Relaxed surfaces of Tl4SeCl2 (I-42d)

Miller indices refer to the conventional cell with roughly a = 9.6 Å, c = 9.9 Å. A slab's termination, or an adsorbate's site, needn't be the most stable one. Unless it was free, the lattice is the bulk crystal's, which may come from another functional.

A (101) slab (16 Cl, 8 Se and 32 Tl atoms), relaxed in r2SCAN+rVV10 with the first 18 atoms held:
56
Lattice="8.178 0 0 2.466 15.3262 0 0 0 27.8256" pbc="T T F"
Tl 7.388 2.597 12.209
Tl 5.968 6.432 12.214
Tl 4.532 10.26 12.209
Tl 3.112 14.095 12.214
Cl 2.128 1.362 12.955
Cl 7.45 9.025 12.955
Tl 3.209 4.234 13.191
Tl 8.531 11.897 13.191
Cl 3.361 7.404 13.913
Cl 8.683 15.067 13.913
Tl 8.621 6.155 14.635
Tl 5.765 13.818 14.635
Cl 6.308 4.138 14.871
Cl 3.452 11.802 14.871
Tl 0.306 1.836 15.617
Tl 4.395 1.844 15.612
Tl 1.539 9.507 15.612
Tl 5.628 9.499 15.617
Cl 0.731 3.608 7.476
Tl 6.288 2.06 7.952
Tl 3.333 9.808 8.125
Cl 3.85 0.089 8.221
Cl 9.311 7.923 8.216
Tl 7.268 5.702 8.846
Tl 8.326 13.184 8.839
Tl 4.258 13.375 8.815
Tl 3.022 5.508 8.869
Tl 1.941 2.167 9.712
Se 7.722 0.101 9.775
Se 4.828 8.055 9.917
Tl 7.284 9.872 9.862
Cl 5.146 3.715 10.429
Cl 2.172 11.393 10.517
Se 6.209 12.755 11.245
Tl 4.708 0.371 11.289
Se 0.907 5.103 11.339
Tl 1.866 8.016 11.343
Se 2.046 4.319 16.531
Tl 4.458 6.213 16.502
Tl 9.798 13.87 16.522
Se 7.386 11.928 16.579
Cl 2.219 0.087 17.321
Cl 7.452 7.727 17.364
Se 6.226 1.179 17.944
Se 3.283 9.12 17.989
Tl 4.301 12.011 17.97
Tl 7.092 4.179 18.12
Tl 3.251 2.829 18.996
Tl 1.646 6.377 18.994
Tl 8.679 10.34 19.002
Tl 7.085 14.149 18.962
Cl 4.555 5.552 19.641
Cl 9.892 12.963 19.598
Tl 5.536 8.27 19.726
Tl 0.292 0.568 19.82
Cl 0.702 3.609 20.357

A (001) slab (12 Cl, 6 Se and 24 Tl atoms), relaxed in r2SCAN+rVV10:
42
Lattice="9.3299 0 0 0 9.3299 0 0 0 28.8986" pbc="T T F"
Cl 5.864 6.806 7.526
Tl 6.49 3.892 7.841
Tl 3.092 5.332 7.906
Se 9.24 4.637 8.759
Tl 8.628 7.537 8.818
Tl 0.668 1.837 9.012
Cl 2.403 7.786 9.417
Cl 7.141 1.262 9.679
Tl 5.29 7.477 10.303
Tl 4.099 1.465 10.35
Se 4.58 4.469 10.577
Tl 1.659 5.372 11.337
Tl 7.56 4.038 11.364
Cl 1.28 2.362 11.944
Cl 8.069 7.066 12.066
Tl 7.613 0.755 12.746
Tl 1.662 8.754 12.666
Se 4.568 0.215 13.305
Tl 3.995 3.148 13.726
Tl 5.281 6.562 13.734
Cl 6.997 3.478 14.449
Cl 2.332 6.234 14.449
Tl 0.67 3.148 15.173
Tl 8.714 6.562 15.164
Se 0.097 0.215 15.594
Tl 6.382 0.755 16.153
Tl 3.003 8.754 16.233
Cl 5.926 7.066 16.833
Cl 3.385 2.362 16.954
Tl 6.435 4.038 17.535
Tl 3.006 5.372 17.562
Se 0.085 4.469 18.321
Tl 0.566 1.465 18.549
Tl 8.704 7.477 18.596
Cl 6.854 1.262 19.219
Cl 2.262 7.786 19.482
Tl 3.997 1.837 19.886
Se 4.754 4.637 20.14
Tl 5.367 7.537 20.08
Tl 1.573 5.332 20.993
Tl 7.505 3.892 21.058
Cl 8.131 6.806 21.373

A (101) slab (8 Cl, 4 Se and 16 Tl atoms), relaxed in r2SCAN+rVV10 with the first 11 atoms held:
28
Lattice="8.178 0 0 2.856 7.6631 0 0 0 27.1035" pbc="T T F"
Tl 9.51 4.557 11.284
Se 3.699 2.569 11.396
Tl 1.38 0.175 12.214
Tl 5.469 0.167 12.209
Cl 7.645 2.469 12.955
Tl 5.332 4.486 13.191
Cl 2.414 5.735 13.913
Tl 2.565 2.565 14.635
Cl 6.503 7.356 14.871
Tl 6.565 0.928 15.617
Tl 7.985 4.762 15.612
Cl 5.047 1.905 7.49
Tl 8.334 6.554 8.097
Cl 1.365 3.659 8.233
Tl 2.542 1.031 8.849
Tl 4.124 4.697 8.821
Tl 6.882 2.564 9.669
Se 10.53 7.282 9.962
Cl 6.415 5.978 10.726
Tl 3.903 6.274 16.453
Se 4.881 3.388 16.837
Cl 8.859 2.024 17.493
Tl 3.746 0.526 17.876
Se 9.08 6.168 18.033
Tl 2.718 3.902 19.087
Tl 6.818 4.127 19.092
Cl 4.631 6.272 19.686
Tl 7.677 0.415 19.766

A (112) slab (12 Cl, 6 Se and 24 Tl atoms), relaxed in r2SCAN+rVV10 with the first 16 atoms held:
42
Lattice="8.178 0 0 0 13.1944 0 0 0 26.0961" pbc="T T F"
Tl 0.646 4.033 11.099
Tl 4.735 5.862 11.099
Tl 3.162 11.54 11.69
Tl 7.251 11.55 11.69
Cl 0.986 0.708 12.22
Cl 5.075 9.188 12.22
Tl 3.299 2.564 13.042
Tl 7.388 7.332 13.042
Cl 6.217 4.006 13.056
Cl 2.128 5.89 13.056
Se 4.932 0 13.612
Se 0.843 9.896 13.612
Tl 7.299 1.654 14.72
Tl 3.209 8.242 14.72
Tl 5.968 10.631 14.997
Tl 1.879 12.46 14.997
Tl 7.351 12.634 7.374
Tl 5.822 4.673 7.837
Tl 1.736 4.967 7.805
Cl 7.938 2.295 8.306
Cl 3.803 7.08 8.3
Cl 0.638 10.747 9.078
Cl 5.11 12.409 9.105
Tl 6.074 8.959 9.178
Tl 2.287 0.78 9.264
Se 7.753 6.403 9.61
Se 3.69 3.362 9.795
Tl 1.861 8.278 10.555
Tl 6.082 1.63 10.852
Tl 4.336 4.989 15.397
Tl 0.188 5.023 15.724
Cl 6.274 7.37 16.084
Cl 2.054 2.578 16.408
Tl 4.518 0.569 16.875
Tl 0.546 9.151 16.977
Cl 3.368 10.46 17.004
Cl 7.454 12.575 17.008
Se 5.968 3.213 17.261
Se 2.282 6.565 17.372
Tl 4.513 8.136 18.43
Tl 8.152 1.8 18.565
Tl 3.33 4.023 18.718

A (110) slab (8 Cl, 4 Se and 16 Tl atoms), relaxed in r2SCAN+rVV10 with the first 12 atoms held:
28
Lattice="8.178 0 0 -2.466 7.7974 0 0 0 29.4233" pbc="T T F"
Tl 7.142 1.385 12.327
Cl 1.571 3.342 12.355
Se 4.089 0 13.062
Tl 4.489 3.328 13.797
Cl 5.569 6.405 13.77
Tl 1.722 1.108 14.717
Tl 0.489 5.006 14.707
Tl 3.256 7.227 15.626
Cl 6.802 2.506 15.653
Se 2.856 3.899 16.361
Tl 5.909 5.284 17.096
Cl 0.338 7.241 17.068
Tl -1.333 5.587 8.18
Tl 6.062 0.977 8.346
Cl 1.432 6.454 9.076
Se -2.387 7.709 9.917
Cl 5.862 3.37 10.139
Tl 2.967 1.407 10.477
Tl 3.504 5.771 11.277
Tl -0.499 5.781 11.61
Tl 0.734 1.882 17.813
Tl 4.737 1.873 18.147
Tl 1.734 5.305 18.946
Cl 4.629 7.269 19.284
Se -1.154 3.81 19.506
Cl 2.665 2.556 20.347
Tl 4.829 4.875 21.077
Tl -0.1 1.688 21.243

A (211) slab (12 Cl, 6 Se and 24 Tl atoms), relaxed in r2SCAN+rVV10 with the first 18 atoms held:
42
Lattice="8.178 0 0 0.3901 13.4284 0 0 0 25.602" pbc="T T F"
Tl 4.286 2.311 10.738
Tl 0.4 9.02 10.74
Tl 5.811 6.634 11.031
Tl 1.633 4.726 11.063
Tl 3.393 12.407 11.562
Tl 7.482 12.412 11.57
Cl 5.66 9.741 11.99
Se 1.233 1.466 12.058
Tl 7.044 3.243 12.955
Se 8.178 6.482 13.016
Tl 3.053 8.05 12.975
Cl 3.946 4.922 13.084
Cl 5.179 0.6 13.359
Cl 1.571 10.666 13.631
Tl 2.866 2.229 14.571
Tl 7.142 8.948 14.568
Tl 4.489 11.363 14.894
Tl 0.489 13.271 14.862
Tl 3.191 0.252 7.328
Tl 7.334 11.225 7.374
Tl 0.394 6.102 7.578
Tl 4.749 5.775 7.739
Cl 2.868 3.095 8.147
Se 6.782 8.317 8.362
Cl 1.499 11.885 9.021
Tl 0.157 1.519 9.17
Cl 2.606 7.201 9.2
Se 5.678 13.101 9.233
Tl 4.364 9.915 9.327
Cl 6.865 4.234 9.416
Tl 5.779 5.563 15.609
Tl 1.784 5.76 15.646
Cl 8.114 2.929 15.762
Se 4.049 8.184 15.756
Se 2.906 13.167 16.695
Tl 1.667 10.087 16.842
Tl 5.296 0.954 16.905
Cl 6.847 11.39 16.968
Cl 7.872 7.425 17.207
Cl 3.781 3.63 17.36
Tl 1.451 2.066 18.22
Tl 5.589 8.97 18.2

A (213) slab (20 Cl, 10 Se and 40 Tl atoms), relaxed in r2SCAN+rVV10 with the first 28 atoms held:
70
Lattice="8.178 0 0 -2.856 20.172 0 0 0 28.2129" pbc="T T F"
Tl -0.79 10.098 11.892
Se 0.843 12.723 11.956
Tl -0.88 17.797 12.086
Cl 2.128 8.685 12.184
Tl 3.162 1.019 12.302
Tl 7.251 1.029 12.3
Cl 0.986 3.439 12.365
Cl 6.217 6.837 12.548
Tl 3.299 5.419 12.814
Tl 1.879 15.506 12.819
Tl 5.968 13.712 13.173
Cl 2.219 18.986 13.276
Tl 3.209 11.314 13.363
Se 4.932 3.014 13.869
Tl 4.532 17.324 14.442
Se -2.013 19.95 14.506
Tl 7.299 4.851 14.636
Cl -0.728 15.911 14.734
Tl 0.306 8.246 14.852
Tl 4.395 8.255 14.85
Cl 6.308 10.665 14.915
Cl 3.361 14.063 15.098
Tl 1.879 2.561 15.37
Tl 0.443 12.646 15.364
Tl 5.968 0.766 15.723
Cl 2.219 6.041 15.826
Tl 0.353 18.541 15.913
Se 2.076 10.24 16.419
Tl 1.793 6.846 7.303
Tl 5.824 6.547 7.35
Cl 3.92 9.25 7.441
Tl 6.232 10.915 7.873
Cl -0.19 4.638 8.236
Se -0.424 8.595 8.892
Tl 2.107 2.808 9.312
Se 3.654 5.598 9.457
Tl 1.943 10.466 9.55
Cl 4.879 1.323 9.818
Tl 3.022 14.007 9.774
Tl -1.072 14.225 9.786
Cl 0.998 16.332 9.926
Tl 3.364 18.457 10.178
Cl -2.043 19.831 10.228
Tl 4.721 8.266 10.392
Tl 5.995 3.94 10.63
Cl 5.054 11.754 10.627
Tl 0.604 6.352 10.747
Se 4.88 15.835 11.385
Tl 4.583 4.246 16.927
Se 6.237 6.918 16.898
Tl 4.461 12.043 17.074
Tl 1.532 15.506 17.245
Cl 7.429 2.919 17.311
Tl 5.585 15.416 17.271
Cl 3.397 17.984 17.684
Tl -2.365 20.061 17.739
Cl 3.375 0.993 17.78
Tl -1.108 9.626 17.973
Tl 3.255 7.983 18.306
Tl 0.308 5.667 18.361
Cl -0.708 13.316 18.549
Se -0.776 17.28 18.954
Tl 1.659 11.307 19.416
Se 3.322 14.515 19.545
Tl 1.358 19.173 19.708
Cl 4.529 10.378 19.841
Cl 0.733 8.413 19.927
Tl 4.582 17.172 20.317
Tl 0.491 15.045 20.683
Tl 5.421 12.934 20.868

A (100) slab (12 Cl, 6 Se and 24 Tl atoms), relaxed in r2SCAN+rVV10 with the first 14 atoms held:
42
Lattice="9.3299 0 0 0 9.6657 0 0 0 27.7061" pbc="T T F"
Tl 1.682 4.328 11.865
Tl 2.983 7.754 11.865
Se 4.665 4.833 12.508
Se 0 7.249 12.508
Tl 7.648 4.328 13.151
Tl 6.347 7.754 13.151
Cl 6.997 1.208 13.84
Tl 0.643 0.505 14.19
Tl 4.022 1.911 14.19
Cl 1.332 3.625 14.84
Cl 3.333 8.458 14.84
Tl 4.022 5.338 15.491
Tl 0.643 6.744 15.491
Cl 6.997 6.041 15.841
Tl 7.636 2.978 7.322
Tl 6.358 9.105 7.322
Se 9.127 0.381 7.989
Se 4.868 2.035 7.989
Tl 1.922 2.947 8.314
Tl 2.743 9.136 8.314
Cl 2.332 6.041 9.216
Tl 5.263 5.225 9.524
Tl 8.731 6.857 9.524
Cl 8.118 3.749 10.17
Cl 5.877 8.334 10.17
Tl 8.659 0.649 10.883
Cl 2.332 1.208 10.907
Tl 5.336 1.768 10.883
Tl 7.761 2.869 16.491
Tl 6.234 9.213 16.491
Se 4.738 2.468 17.145
Se 9.257 9.614 17.145
Tl 1.736 3.04 17.931
Tl 2.929 9.042 17.931
Cl 2.332 6.041 18.487
Tl 5.345 5.199 18.71
Tl 8.649 6.883 18.71
Cl 8.004 3.614 19.426
Cl 5.991 8.469 19.426
Tl 8.763 0.763 20.058
Tl 5.232 1.653 20.058
Cl 2.332 1.208 20.353

A (103) slab (16 Cl, 8 Se and 32 Tl atoms), relaxed in r2SCAN+rVV10 with the first 25 atoms held:
56
Lattice="9.3299 0 0 4.6649 14.8058 0 0 0 27.1995" pbc="T T F"
Cl 2.332 0.399 11.642
Se 4.665 3.944 11.696
Tl 11.012 9.585 11.77
Tl 7.648 4.717 11.964
Tl 5.308 12.126 11.962
Cl 10.662 6.543 12.077
Tl 5.308 0.96 12.193
Tl 7.648 8.369 12.19
Tl 1.682 3.501 12.384
Se 4.665 9.142 12.458
Cl 11.662 12.687 12.512
Tl 8.687 12.585 13.291
Cl 7.998 2.134 13.6
Tl 4.022 6.488 13.909
Cl 6.997 6.386 14.688
Se 9.33 9.931 14.742
Tl 1.682 0.766 14.816
Tl 5.308 3.307 15.007
Tl 12.312 10.703 15.009
Cl 5.997 12.53 15.122
Tl 9.973 6.947 15.238
Tl 12.312 14.356 15.236
Tl 6.347 9.488 15.429
Se 4.665 0.323 15.503
Cl 2.332 3.868 15.557
Tl 8.658 0.825 7.51
Cl 3.381 4.956 7.753
Tl 6.244 3.833 8.751
Tl 10.045 6.096 8.892
Cl 11.737 9.29 8.852
Se 4.729 12.972 8.892
Cl 6.135 0.663 9.014
Tl 2.924 2.453 9.073
Tl 5.312 9.869 9.098
Tl 7.594 13.596 9.055
Tl 11.163 12.294 9.282
Se 9.346 3.129 9.632
Cl 7.038 6.727 9.556
Tl 4.044 6.699 10.199
Cl 8.018 11.088 10.61
Tl 8.64 0.474 11.023
Tl 8.605 3.781 16.155
Cl 3.311 8.016 16.731
Tl 8.797 12.16 16.88
Se 9.306 1.159 17.693
Tl 3.125 1.885 17.8
Tl 6.466 6.827 17.844
Cl 11.845 12.35 17.776
Tl 5.362 12.943 18.113
Tl 2.884 5.514 18.165
Tl 10.008 9.112 18.189
Cl 6.077 3.594 18.267
Tl 6.441 0.498 18.429
Se 9.358 6.115 18.355
Cl 7.099 9.833 18.415
Tl 8.634 3.52 19.75

A (301) slab (16 Cl, 8 Se and 32 Tl atoms), relaxed in r2SCAN+rVV10 with the first 20 atoms held:
56
Lattice="9.3299 0 0 4.6649 15.2306 0 0 0 27.5913" pbc="T T F"
Cl 2.332 6.473 11.51
Tl 8.687 12.248 11.634
Se 9.33 2.614 11.667
Tl 6.347 2.898 12.434
Cl 5.997 13.68 12.778
Tl 11.012 9.232 13.121
Se 4.665 9.515 13.888
Tl 8.687 15.112 13.921
Cl 6.997 5.657 14.045
Tl 9.973 4.88 14.164
Tl 12.312 12.493 14.17
Cl 3.333 3.05 14.258
Tl 7.648 8.838 14.345
Tl 0.643 1.22 14.352
Cl 6.997 0.443 14.47
Tl 4.022 6.219 14.595
Se 9.33 11.816 14.628
Tl 6.347 12.099 15.395
Cl 10.662 7.651 15.738
Tl 6.347 3.202 16.081
Tl 6.28 5.961 7.29
Cl 2.459 2.429 8.222
Se 9.119 6.347 8.252
Tl 5.227 1.576 8.402
Tl 7.683 9.149 8.356
Tl 2.806 5.622 8.462
Tl 8.8 3.239 8.644
Se 4.87 8.229 8.798
Tl 11.278 8.905 9.435
Cl 5.884 4.238 9.683
Tl 1.629 0.132 10.183
Cl 11.641 11.668 10.933
Se 4.57 0.398 11.014
Tl 8.633 5.957 11.151
Cl 8.119 9.137 11.247
Tl 5.258 10.84 11.232
Tl 2.977 3.362 11.315
Tl 5.36 7.129 11.527
Tl 12.218 14.788 11.488
Se 9.373 3.466 16.779
Cl 6.935 14.77 16.949
Tl 4.191 9.001 16.998
Cl 12.589 12.368 17.077
Tl 9.851 14.086 17.115
Tl 10.016 10.296 17.161
Tl 7.626 6.448 17.266
Cl 7.064 9.669 17.297
Tl 3.02 2.636 17.379
Tl 8.7 0.241 17.483
Se 4.678 5.672 17.455
Tl 10.981 5.969 18.493
Cl 5.97 1.49 18.57
Tl 8.897 2.844 19.801
Tl 5.318 4.244 20.057
Cl 8.157 5.563 20.071
Cl 2.333 3.641 20.192

A (312) slab (20 Cl, 10 Se and 40 Tl atoms), relaxed in r2SCAN+rVV10 with the first 25 atoms held:
70
Lattice="8.178 0 0 3.2461 20.4277 0 0 0 27.1318" pbc="T T F"
Cl 5.179 2.809 11.492
Tl 5.909 17.292 12.236
Tl 2.866 4.636 12.377
Cl 4.427 19.985 12.389
Tl 5.859 8.117 12.549
Tl 1.77 8.123 12.556
Se 4.089 10.653 12.57
Se 2.856 15.76 12.57
Cl 6.802 14.24 12.929
Tl 8.277 2.347 13.11
Tl 9.9 12.567 13.117
Tl 4.099 0.479 13.499
Cl 8.126 5.578 13.47
Tl 9.998 18.473 13.633
Cl 8.035 10.047 14.01
Tl 5.519 4.102 14.755
Cl 4.037 6.795 14.907
Tl 5.722 11.874 14.895
Se 2.466 2.57 15.088
Tl 4.626 15.361 15.075
Tl 8.715 15.354 15.067
Se 6.945 17.891 15.088
Cl 6.412 1.049 15.448
Tl 2.955 9.584 15.628
Tl 4.578 19.805 15.636
Tl 8.173 2.526 7.049
Tl 3.516 14.322 7.432
Cl 6.932 5.519 7.48
Tl 7.791 14.145 7.486
Se 5.495 1.364 7.795
Se 9.752 16.441 7.873
Tl 7.707 18.812 7.888
Cl 4.369 20.239 7.901
Tl 5.952 8.281 8.197
Tl 4.374 3.942 8.359
Tl 1.581 6.232 8.457
Cl 5.595 11.596 8.56
Cl 5.734 15.823 8.83
Tl 3.02 10.112 9.645
Tl 3.485 17.886 9.634
Cl 9.753 12.85 9.716
Tl 2.994 0.936 9.94
Tl 7.201 0.902 10.116
Se 1.233 3.546 10.078
Se 8.17 8.396 10.172
Cl 3.961 7.099 10.384
Tl 6.958 5.274 10.599
Tl 8.642 15.734 10.617
Tl 7.258 11.21 10.93
Tl 4.531 13.608 10.935
Cl 8.554 18.844 11.03
Tl 7.051 7.499 15.866
Tl 1.499 5.296 16.043
Cl 2.824 12.886 16.264
Cl 2.742 16.988 16.991
Tl 8.237 10.781 17.214
Tl 8.678 19.26 17.22
Se 5.442 9.749 17.426
Se 6.626 4.728 17.493
Tl 8.452 2.225 17.591
Tl 4.206 2.328 17.675
Cl 7.052 13.829 17.689
Tl 5.771 17.006 17.87
Tl 4.221 6.749 18.111
Cl 9.365 8.082 18.057
Tl 9.869 14.514 18.397
Cl 5.871 19.925 18.369
Tl 4.642 12.18 18.655
Cl 2.259 4.241 18.97
Tl 8.152 5.944 19.72

A (111) slab (16 Cl, 8 Se and 32 Tl atoms), relaxed in r2SCAN+rVV10 with the first 21 atoms held:
56
Lattice="13.1944 0 0 6.5972 11.7026 0 0 0 25.4879" pbc="T T F"
Cl 5.89 2.731 10.909
Se 9.896 4.128 11.006
Cl 15.785 11.376 11.103
Tl 2.564 1.622 11.287
Tl 10.631 7.468 11.295
Tl 18.147 9.148 11.328
Tl 14.849 6.121 11.477
Cl 10.603 10.578 12.272
Se 13.194 0.273 12.368
Cl 7.305 7.521 12.465
Tl 13.929 9.469 12.649
Tl 12.46 3.613 12.657
Tl 4.943 5.292 12.691
Tl 8.242 2.266 12.839
Cl 12.487 6.723 13.634
Se 16.493 8.12 13.731
Cl 2.591 3.665 13.827
Tl 9.161 5.614 14.011
Tl 17.228 11.46 14.019
Tl 4.953 1.437 14.053
Tl 8.251 10.113 14.201
Tl 1.03 1.018 7.044
Tl 11.251 9.185 7.309
Cl 19.136 10.665 8.172
Cl 9.287 7.309 8.309
Se 3.407 0.085 8.447
Tl 3.96 3.304 8.588
Tl 11.716 5.301 8.589
Tl 15.766 8.984 8.655
Tl 8.566 2.136 9.284
Cl 14.146 3.358 9.271
Cl 3.911 6.51 9.42
Se 13.082 7.981 9.603
Tl 11.764 1.208 10.007
Tl 7.349 5.732 10.029
Tl 8.174 9.91 10.098
Tl 12.447 11.291 10.11
Cl 10.61 2.928 14.945
Se 6.637 4.132 14.877
Tl 11.447 9.261 15.239
Cl 7.479 0.029 15.264
Tl 13.883 1.738 15.586
Tl 14.804 6.255 15.646
Tl 5.948 7.385 15.59
Se 3.405 0.282 16.397
Cl 6.041 10.587 16.365
Cl 9.125 7.683 16.536
Tl 8.245 2.602 16.77
Tl 15.985 9.42 16.808
Tl 3.833 3.603 17.017
Tl 11.682 5.959 17.386
Se 13.156 8.499 17.489
Cl 14.128 3.846 17.62
Cl 3.932 6.709 17.581
Tl 12.611 11.382 17.947
Tl 8.406 10.14 18.121

A (310) slab (16 Cl, 8 Se and 32 Tl atoms), relaxed in r2SCAN+rVV10 with the first 23 atoms held:
56
Lattice="9.6657 0 0 -4.8329 14.7518 0 0 0 25.5764" pbc="T T F"
Tl 7.754 1.808 10.594
Tl 5.338 9.175 10.598
Se 2.416 7.376 10.676
Tl 5.338 5.577 10.754
Tl -1.911 12.944 10.759
Cl 1.208 0.949 10.993
Tl 1.911 10.409 11.009
Cl -1.208 4.742 11.202
Tl 4.328 1.397 11.827
Se 4.833 11.801 12.151
Tl -0.505 7.454 12.476
Cl 3.625 4.109 13.101
Cl 6.041 7.902 13.31
Tl 1.911 13.194 13.294
Tl 0.505 3.275 13.549
Tl -1.911 10.659 13.544
Se 7.249 1.475 13.627
Tl 2.921 7.043 13.709
Tl -4.328 14.428 13.705
Cl 1.208 9.8 13.943
Tl 6.744 4.508 13.96
Cl -1.208 13.593 14.153
Tl 4.328 10.248 14.778
Tl -3.203 10.441 7.209
Cl 8.334 1.208 7.415
Tl 5.349 0.679 7.582
Tl 7.363 4.108 7.574
Cl 0.877 4.925 7.57
Tl 3.106 7.431 7.715
Tl 0.231 11.999 7.741
Tl 1.657 1.474 7.939
Se -2.49 13.26 7.856
Cl 6.03 6.981 8.1
Cl 3.653 10.488 8.256
Tl -0.486 7.076 9.102
Se 4.924 3 9.275
Tl 4.329 13.313 9.373
Cl -1.138 10.108 9.623
Cl 1.125 13.776 10.082
Tl 1.973 4.221 10.24
Se 0.059 5.968 15.008
Tl 4.459 1.566 15.323
Cl 3.677 12.883 16.065
Tl 6.645 7.466 16.25
Tl 3.143 4.806 16.258
Cl 1.297 2.385 16.407
Se -2.383 10.433 16.492
Tl 0.579 8.594 16.645
Tl 7.703 1.019 16.798
Tl 0.777 11.98 16.825
Cl 6.176 3.903 16.863
Tl -2.556 13.744 16.911
Cl 3.693 7.987 17.164
Tl -0.599 4.438 17.493
Se 0.211 14.579 17.619
Tl 4.859 10.681 18.121
